Relaxed structures from a DFT study of 1,3-dimethylimidazol-2-ylidene adsorbed on amorphous Si2N2O with 1.7 NH2, 3.4 OH and 3.4 NH per nm²

They can include metastable forms and reference structures, such as a clean host or a free molecule. Learned potentials proposed many of the starting structures, and made any amorphous part.

A slab (C5H32N40O18Si35), relaxed in r2SCAN+rVV10 with the first 43 atoms held:
130
Lattice="10.922 0 0 0.0679 10.7905 0 0 0 33" pbc="T T F"
H 0.708 9.594 5
H 10.115 7.177 5.79
N 0.896 10.101 5.853
H 7.609 5.787 5.981
H 4.85 7.588 6.139
H 3.106 3.447 6.18
H 0.412 4.178 6.151
H 6.426 8.573 6.28
H 3.903 5.499 6.486
H 7.761 3.693 6.649
O 9.733 1.228 6.785
H 4.053 0.94 6.923
N 7.094 8.241 6.956
Si 10.594 10.637 6.956
N 2.712 3.195 7.079
Si 4.576 6.609 7.206
Si 7.427 6.565 7.23
Si 10.137 7.73 7.165
N 9.49 9.339 7.226
N 7.232 0.273 7.261
Si 1.631 9.395 7.302
H 3.095 9.39 7.338
N 7.762 3.068 7.436
Si 1.142 3.917 7.402
H 6.286 0.528 7.525
Si 8.35 1.5 7.583
N 0.922 7.84 7.628
Si 3.59 1.934 7.909
Si 7.85 9.495 7.861
N 6.018 6.035 8.082
N 8.939 6.819 8.06
N 0.775 10.541 8.269
N 3.588 7.161 8.469
O 0.424 2.97 8.571
N 1.164 5.246 8.554
Si 1.85 6.815 8.665
O 4.874 2.335 8.835
O 2.588 1.441 9.069
Si 8.107 3.356 9.133
N 8.503 1.684 9.304
N 9.365 4.446 9.44
Si 9.002 6.091 9.548
Si 0.161 4.258 9.594
Si 1.456 0.44 9.61
N 7.654 9.656 9.608
Si 6.163 5.467 9.729
N 6.687 3.829 9.952
Si 3.833 7.171 10.187
Si 7.769 0.535 10.254
Si 5.569 2.567 10.287
O 10.335 6.611 10.291
N 2.102 7.254 10.347
O 2.449 10.032 10.269
N 7.523 6.31 10.393
O 4.794 5.885 10.496
N 0.433 1.037 10.893
N 6.268 1.109 10.962
O 4.394 8.365 11.14
Si 1.807 8.779 11.068
N 0.138 9.107 11.094
O 4.601 3.362 11.299
N 0.415 4.019 11.323
Si 7.963 9.205 11.311
N 8.798 10.723 11.532
Si 10.425 7.636 11.559
Si 10.465 10.615 11.698
Si 0.827 2.417 11.872
Si 8.006 6.411 12.038
N 8.825 7.913 11.978
N 2.45 2.239 12.323
Si 5.919 0.175 12.434
N 6.628 9.331 12.397
Si 3.681 3.374 12.599
Si 10.736 5.064 12.718
N 0.365 6.731 12.706
N 2.319 8.666 12.716
Si 3.991 8.974 12.655
N 4.308 10.683 12.736
N 8.975 5.15 12.765
O 3.186 4.821 13.114
O 10.893 2.155 13.262
N 6.865 6.456 13.296
O 10.696 10.484 13.329
Si 3.236 1.122 13.399
O 6.604 0.977 13.697
Si 6.452 8.106 13.692
O 6.792 3.68 13.803
Si 1.384 7.661 13.769
N 4.365 2.42 13.882
Si 7.67 5.043 13.977
N 4.782 8.218 13.957
N 0.61 4.561 14.156
Si 0.299 0.901 14.262
Si 6.016 2.348 14.359
H 4.262 7.457 14.389
H 10.856 9.154 14.437
N 2.006 0.638 14.473
Si 2.244 5.001 14.467
H 0.325 3.681 14.555
N 2.35 6.669 14.785
O 0.512 8.502 14.868
O 7.409 8.511 14.965
H 7.619 9.45 15.008
H 2.256 10.627 15.07
H 3.386 3.385 15.399
N 8.042 5.235 15.62
O 10.456 1.048 15.657
O 2.821 4.116 15.708
H 2.253 6.938 15.758
H 8.487 6.104 15.88
N 6.193 2.167 16.051
H 8.446 4.458 16.121
H 7.01 1.653 16.355
H 0.021 0.651 16.503
H 6.085 2.992 16.624
H 3.881 0.92 16.962
H 10.281 7.923 16.961
H 2.365 1.826 17.15
H 9.6 9.481 17.448
C 3.009 1.074 17.599
C 0.969 10.559 17.569
C 10.285 8.688 17.736
N 2.315 10.634 17.734
N 0.69 9.263 17.846
C 2.859 9.418 18.095
C 1.823 8.544 18.163
H 3.913 9.279 18.264
H 1.799 7.497 18.414
H 3.341 1.418 18.579
H 9.976 8.267 18.694

A slab (C5H32N40O18Si35), relaxed in r2SCAN+rVV10 with the first 43 atoms held:
130
Lattice="10.922 0 0 0.0679 10.7905 0 0 0 33" pbc="T T F"
H 0.708 9.594 5
H 10.115 7.177 5.79
N 0.896 10.101 5.853
H 7.609 5.787 5.981
H 4.85 7.588 6.139
H 3.106 3.447 6.18
H 0.412 4.178 6.151
H 6.426 8.573 6.28
H 3.903 5.499 6.486
H 7.761 3.693 6.649
O 9.733 1.228 6.785
H 4.053 0.94 6.923
N 7.094 8.241 6.956
Si 10.594 10.637 6.956
N 2.712 3.195 7.079
Si 4.576 6.609 7.206
Si 7.427 6.565 7.23
Si 10.137 7.73 7.165
N 9.49 9.339 7.226
N 7.232 0.273 7.261
Si 1.631 9.395 7.302
H 3.095 9.39 7.338
N 7.762 3.068 7.436
Si 1.142 3.917 7.402
H 6.286 0.528 7.525
Si 8.35 1.5 7.583
N 0.922 7.84 7.628
Si 3.59 1.934 7.909
Si 7.85 9.495 7.861
N 6.018 6.035 8.082
N 8.939 6.819 8.06
N 0.775 10.541 8.269
N 3.588 7.161 8.469
O 0.424 2.97 8.571
N 1.164 5.246 8.554
Si 1.85 6.815 8.665
O 4.874 2.335 8.835
O 2.588 1.441 9.069
Si 8.107 3.356 9.133
N 8.503 1.684 9.304
N 9.365 4.446 9.44
Si 9.002 6.091 9.548
Si 0.161 4.258 9.594
Si 1.46 0.438 9.608
N 7.647 9.66 9.61
Si 6.162 5.464 9.727
N 6.686 3.827 9.954
Si 3.833 7.167 10.189
Si 7.761 0.537 10.253
Si 5.567 2.565 10.291
O 10.336 6.605 10.295
N 2.102 7.251 10.349
O 2.452 10.032 10.272
N 7.522 6.312 10.379
O 4.792 5.88 10.494
N 0.435 1.04 10.888
N 6.263 1.108 10.972
Si 1.808 8.777 11.068
N 0.137 9.106 11.067
O 4.389 8.357 11.151
O 4.591 3.353 11.301
N 0.413 4.022 11.325
Si 7.948 9.212 11.323
N 8.794 10.729 11.532
Si 10.418 7.643 11.552
Si 10.461 10.609 11.669
Si 0.827 2.422 11.867
Si 7.995 6.422 12.021
N 8.82 7.92 11.968
N 2.443 2.239 12.345
N 6.622 9.332 12.416
Si 5.918 0.173 12.453
Si 3.684 3.372 12.61
Si 10.725 5.08 12.718
N 0.352 6.749 12.714
N 2.311 8.672 12.723
Si 3.99 8.969 12.664
N 8.968 5.165 12.76
N 4.301 10.681 12.755
O 3.191 4.822 13.115
N 6.833 6.46 13.248
O 10.893 2.143 13.262
O 10.711 10.455 13.299
Si 3.238 1.125 13.414
O 6.589 0.989 13.712
O 6.775 3.707 13.741
Si 6.456 8.101 13.733
Si 1.373 7.669 13.779
N 4.368 2.414 13.894
Si 7.642 5.072 13.954
N 4.773 8.232 13.982
N 0.606 4.565 14.148
Si 0.316 0.864 14.212
Si 6.04 2.384 14.347
H 4.259 7.461 14.403
N 1.999 0.639 14.506
H 0.336 3.673 14.529
Si 2.241 5.004 14.462
H 10.766 9.063 14.54
N 2.345 6.672 14.789
O 0.53 8.498 14.92
O 7.386 8.39 15.017
H 2.224 10.577 15.034
H 3.399 3.408 15.421
H 9.492 0.962 15.553
O 10.453 0.962 15.633
N 7.965 5.285 15.605
O 2.804 4.121 15.708
H 2.172 6.895 15.763
H 7.053 9.01 15.765
H 8.248 6.225 15.857
N 6.429 2.379 16.004
H 4.417 9.813 15.994
H 8.506 4.591 16.099
H 6.382 3.25 16.512
H 6.222 1.587 16.59
H 3.815 0.587 16.675
C 4.245 10.375 16.913
H 9.127 9.345 17.097
C 6.663 9.922 17.154
H 3.496 9.862 17.519
N 5.507 10.454 17.627
H 9.533 -0.001 18.008
C 8.975 9.898 18.021
N 7.571 10.262 18.102
C 5.62 0.318 18.831
H 9.25 9.27 18.869
C 6.936 0.195 19.132
H 4.817 0.81 19.353
H 7.503 0.557 19.972

A slab (C5H32N40O18Si35), relaxed in r2SCAN+rVV10 with the first 43 atoms held:
130
Lattice="10.922 0 0 0.0679 10.7905 0 0 0 33" pbc="T T F"
H 0.708 9.594 5
H 10.115 7.177 5.79
N 0.896 10.101 5.853
H 7.609 5.787 5.981
H 4.85 7.588 6.139
H 3.106 3.447 6.18
H 0.412 4.178 6.151
H 6.426 8.573 6.28
H 3.903 5.499 6.486
H 7.761 3.693 6.649
O 9.733 1.228 6.785
H 4.053 0.94 6.923
N 7.094 8.241 6.956
Si 10.594 10.637 6.956
N 2.712 3.195 7.079
Si 4.576 6.609 7.206
Si 7.427 6.565 7.23
Si 10.137 7.73 7.165
N 9.49 9.339 7.226
N 7.232 0.273 7.261
Si 1.631 9.395 7.302
H 3.095 9.39 7.338
N 7.762 3.068 7.436
Si 1.142 3.917 7.402
H 6.286 0.528 7.525
Si 8.35 1.5 7.583
N 0.922 7.84 7.628
Si 3.59 1.934 7.909
Si 7.85 9.495 7.861
N 6.018 6.035 8.082
N 8.939 6.819 8.06
N 0.775 10.541 8.269
N 3.588 7.161 8.469
O 0.424 2.97 8.571
N 1.164 5.246 8.554
Si 1.85 6.815 8.665
O 4.874 2.335 8.835
O 2.588 1.441 9.069
Si 8.107 3.356 9.133
N 8.503 1.684 9.304
N 9.365 4.446 9.44
Si 9.002 6.091 9.548
Si 0.161 4.258 9.594
Si 1.455 0.441 9.61
N 7.651 9.652 9.614
Si 6.16 5.464 9.727
N 6.687 3.828 9.953
Si 3.835 7.178 10.187
Si 7.766 0.532 10.25
Si 5.569 2.563 10.29
O 10.335 6.612 10.289
N 2.103 7.259 10.347
O 2.448 10.035 10.271
N 7.521 6.309 10.383
O 4.793 5.887 10.496
N 0.43 1.039 10.89
N 6.266 1.101 10.957
O 4.4 8.373 11.139
Si 1.805 8.782 11.069
N 0.134 9.11 11.096
O 4.615 3.362 11.316
N 0.42 4.019 11.322
Si 7.958 9.211 11.331
N 8.796 10.728 11.532
Si 10.42 7.638 11.556
Si 10.462 10.62 11.7
Si 0.831 2.415 11.868
Si 7.992 6.411 12.025
N 8.821 7.909 11.979
N 2.454 2.24 12.315
N 6.641 9.339 12.444
Si 5.934 0.19 12.454
Si 3.676 3.383 12.604
N 8.977 5.149 12.749
Si 10.743 5.066 12.704
N 0.365 6.731 12.698
N 2.321 8.674 12.715
Si 3.995 8.985 12.653
N 4.32 10.694 12.747
O 3.162 4.827 13.111
O 10.901 2.167 13.262
N 6.854 6.44 13.277
O 10.697 10.496 13.328
Si 3.238 1.128 13.401
O 6.614 1.056 13.668
Si 6.443 8.091 13.721
Si 1.377 7.669 13.762
N 4.342 2.439 13.901
O 6.74 3.753 13.968
Si 7.711 5.056 13.976
N 4.772 8.221 13.956
N 0.585 4.579 14.17
Si 0.301 0.911 14.262
Si 5.983 2.359 14.405
H 4.239 7.476 14.399
H 10.832 9.158 14.418
N 2.007 0.636 14.466
H 0.325 3.673 14.531
Si 2.23 5.013 14.471
N 2.334 6.68 14.792
O 0.48 8.496 14.849
H 2.251 10.615 15.049
O 7.323 8.437 15.059
H 3.347 3.378 15.393
H 7.807 7.669 15.393
N 8.354 5.344 15.537
H 9.365 5.423 15.56
O 10.485 1.075 15.667
O 2.81 4.128 15.71
H 2.209 6.947 15.763
N 6.112 2.063 16.08
H 8.046 4.75 16.294
H 6.908 1.524 16.391
H 0.046 0.615 16.477
H 5.868 2.773 16.753
H 3.959 0.108 16.939
H 9.78 7.961 16.887
H 9.402 9.681 17.032
H 2.671 1.301 17.189
C 9.868 8.835 17.531
C 0.89 10.357 17.495
C 3.151 0.417 17.602
N 0.349 9.14 17.738
N 2.216 10.161 17.716
C 1.3 8.209 18.091
C 2.492 8.858 18.079
H 1.059 7.183 18.313
H 3.49 8.512 18.289
H 9.371 8.647 18.485
H 3.566 0.651 18.584

A slab (C5H32N40O18Si35), relaxed in r2SCAN+rVV10 with the first 43 atoms held:
130
Lattice="10.922 0 0 0.0679 10.7905 0 0 0 33" pbc="T T F"
H 0.708 9.594 5
H 10.115 7.177 5.79
N 0.896 10.101 5.853
H 7.609 5.787 5.981
H 4.85 7.588 6.139
H 3.106 3.447 6.18
H 0.412 4.178 6.151
H 6.426 8.573 6.28
H 3.903 5.499 6.486
H 7.761 3.693 6.649
O 9.733 1.228 6.785
H 4.053 0.94 6.923
N 7.094 8.241 6.956
Si 10.594 10.637 6.956
N 2.712 3.195 7.079
Si 4.576 6.609 7.206
Si 7.427 6.565 7.23
Si 10.137 7.73 7.165
N 9.49 9.339 7.226
N 7.232 0.273 7.261
Si 1.631 9.395 7.302
H 3.095 9.39 7.338
N 7.762 3.068 7.436
Si 1.142 3.917 7.402
H 6.286 0.528 7.525
Si 8.35 1.5 7.583
N 0.922 7.84 7.628
Si 3.59 1.934 7.909
Si 7.85 9.495 7.861
N 6.018 6.035 8.082
N 8.939 6.819 8.06
N 0.775 10.541 8.269
N 3.588 7.161 8.469
O 0.424 2.97 8.571
N 1.164 5.246 8.554
Si 1.85 6.815 8.665
O 4.874 2.335 8.835
O 2.588 1.441 9.069
Si 8.107 3.356 9.133
N 8.503 1.684 9.304
N 9.365 4.446 9.44
Si 9.002 6.091 9.548
Si 0.161 4.258 9.594
Si 1.46 0.438 9.608
N 7.647 9.66 9.61
Si 6.162 5.464 9.727
N 6.686 3.827 9.954
Si 3.833 7.167 10.189
Si 7.762 0.537 10.253
Si 5.567 2.564 10.291
O 10.336 6.605 10.295
N 2.102 7.251 10.349
O 2.453 10.032 10.272
N 7.522 6.312 10.378
O 4.792 5.879 10.493
N 0.436 1.04 10.888
N 6.263 1.108 10.972
Si 1.808 8.777 11.069
N 0.138 9.106 11.068
O 4.389 8.357 11.152
O 4.591 3.353 11.301
N 0.414 4.022 11.325
Si 7.948 9.212 11.322
N 8.795 10.729 11.532
Si 10.419 7.643 11.552
Si 10.462 10.609 11.67
Si 0.828 2.422 11.867
Si 7.995 6.421 12.021
N 8.82 7.92 11.968
N 2.444 2.239 12.346
N 6.622 9.332 12.415
Si 5.918 0.173 12.453
Si 3.685 3.372 12.61
Si 10.725 5.079 12.718
N 0.353 6.749 12.714
N 2.312 8.672 12.723
Si 3.991 8.969 12.665
N 8.968 5.165 12.759
N 4.301 10.681 12.755
O 3.191 4.822 13.115
N 6.832 6.458 13.245
O 10.894 2.143 13.263
O 10.712 10.455 13.299
Si 3.239 1.125 13.415
O 6.59 0.987 13.712
O 6.776 3.706 13.738
Si 6.457 8.1 13.731
Si 1.373 7.669 13.78
N 4.369 2.414 13.895
Si 7.641 5.071 13.952
N 4.774 8.232 13.982
N 0.606 4.565 14.148
Si 0.317 0.864 14.213
Si 6.042 2.384 14.346
H 4.261 7.461 14.404
N 2.001 0.64 14.507
H 0.336 3.673 14.528
Si 2.242 5.004 14.462
H 10.767 9.064 14.539
N 2.345 6.672 14.789
O 0.53 8.497 14.92
O 7.391 8.386 15.013
H 2.226 10.581 15.04
H 3.4 3.408 15.422
H 9.492 0.963 15.553
O 10.454 0.962 15.634
N 7.963 5.285 15.604
O 2.804 4.121 15.709
H 2.173 6.895 15.763
H 7.064 9.009 15.762
H 8.245 6.226 15.854
N 6.434 2.381 16.002
H 4.435 9.822 16.001
H 8.508 4.592 16.097
H 6.389 3.252 16.51
H 6.235 1.588 16.59
H 3.849 0.603 16.678
C 4.271 10.388 16.919
H 9.146 9.325 17.084
C 6.686 9.92 17.151
H 3.518 9.884 17.528
N 5.535 10.457 17.629
C 9.001 9.876 18.011
H 9.634 10.762 17.999
N 7.599 10.25 18.097
C 5.656 0.315 18.835
H 9.273 9.242 18.855
C 6.973 0.183 19.132
H 4.858 0.81 19.362
H 7.544 0.538 19.972
